Relaxed crystal structures

CrSbO4 (Cmmm), relaxed in r2SCAN+rVV10:
{"group": "Cmmm", "cell": {"a": 6.533, "b": 6.373, "c": 3.084}, "sites": [["Cr", "2a", 0, 0, 0], ["Sb", "2c", 0.5, 0, 0.5], ["O", "4g", 0.3042, 0, 0], ["O", "4j", 0, 0.1942, 0.5]]}

CrRuSb4 (P2/m), relaxed in r2SCAN+rVV10:
{"group": "P2/m", "cell": {"a": 6.015, "b": 3.239, "c": 6.799, "beta": 90.12}, "sites": [["Cr", "1a", 0, 0, 0], ["Ru", "1h", 0.5, 0.5, 0.5], ["Sb", "2m", 0.1852, 0, 0.3658], ["Sb", "2n", 0.6759, 0.5, 0.1424]]}

Ba2CrSbO6 (P-6m2), relaxed in r2SCAN+rVV10:
{"group": "P-6m2", "cell": {"a": 5.773, "c": 9.656}, "sites": [["Ba", "1e", "2/3", "1/3", 0], ["Ba", "1d", "1/3", "2/3", 0.5], ["Ba", "2g", 0, 0, 0.215], ["Cr", "2h", "1/3", "2/3", 0.1277], ["Sb", "2i", "2/3", "1/3", 0.3549], ["O", "3j", 0.1825, 0.8175, 0], ["O", "3k", 0.8162, 0.1838, 0.5], ["O", "6n", 0.5012, 0.4988, 0.25]]}

Ba3CrSbO3 (P63/m), relaxed in r2SCAN+rVV10:
{"group": "P6_3/m", "cell": {"a": 9.456, "c": 4.903}, "sites": [["Ba", "6h", 0.3571, 0.2849, 0.25], ["Cr", "2b", 0, 0, 0], ["Sb", "2c", "1/3", "2/3", 0.25], ["O", "6h", 0.0309, 0.1801, 0.25]]}

Sr3CrSbO3 (P63/m), relaxed in r2SCAN+rVV10:
{"group": "P6_3/m", "cell": {"a": 8.967, "c": 4.747}, "sites": [["Sr", "6h", 0.3575, 0.2843, 0.25], ["Cr", "2b", 0, 0, 0], ["Sb", "2c", "1/3", "2/3", 0.25], ["O", "6h", 0.0329, 0.1917, 0.25]]}

Ca3CrSbO3 (P63/m), relaxed in r2SCAN+rVV10:
{"group": "P6_3/m", "cell": {"a": 8.49, "c": 4.623}, "sites": [["Ca", "6h", 0.3576, 0.2866, 0.25], ["Cr", "2b", 0, 0, 0], ["Sb", "2c", "1/3", "2/3", 0.25], ["O", "6h", 0.0291, 0.2006, 0.25]]}

La3CrSbN3 (P63/m), relaxed in r2SCAN+rVV10:
{"group": "P6_3/m", "cell": {"a": 9.045, "c": 4.638}, "sites": [["La", "6h", 0.3436, 0.2743, 0.25], ["Cr", "2b", 0, 0, 0], ["Sb", "2c", "1/3", "2/3", 0.25], ["N", "6h", 0.0332, 0.2064, 0.25]]}

La3GaSbN3 (P63/m), no spin, relaxed in r2SCAN+rVV10:
{"group": "P6_3/m", "cell": {"a": 8.984, "c": 4.801}, "sites": [["La", "6h", 0.3446, 0.2745, 0.25], ["Ga", "2b", 0, 0, 0], ["Sb", "2c", "1/3", "2/3", 0.25], ["N", "6h", 0.0298, 0.2097, 0.25]]}

Sr2CrSbO6 (C2/m), relaxed in r2SCAN+rVV10:
{"group": "I2/m", "cell": {"a": 5.59, "b": 5.545, "c": 7.823, "beta": 89.98}, "sites": [["Sr", "4i", 0.5023, 0, 0.2504], ["Cr", "2a", 0, 0, 0], ["Sb", "2c", 0.5, 0.5, 0], ["O", "4i", 0.0516, 0, 0.251], ["O", "8j", 0.2513, 0.2506, 0.9728]]}
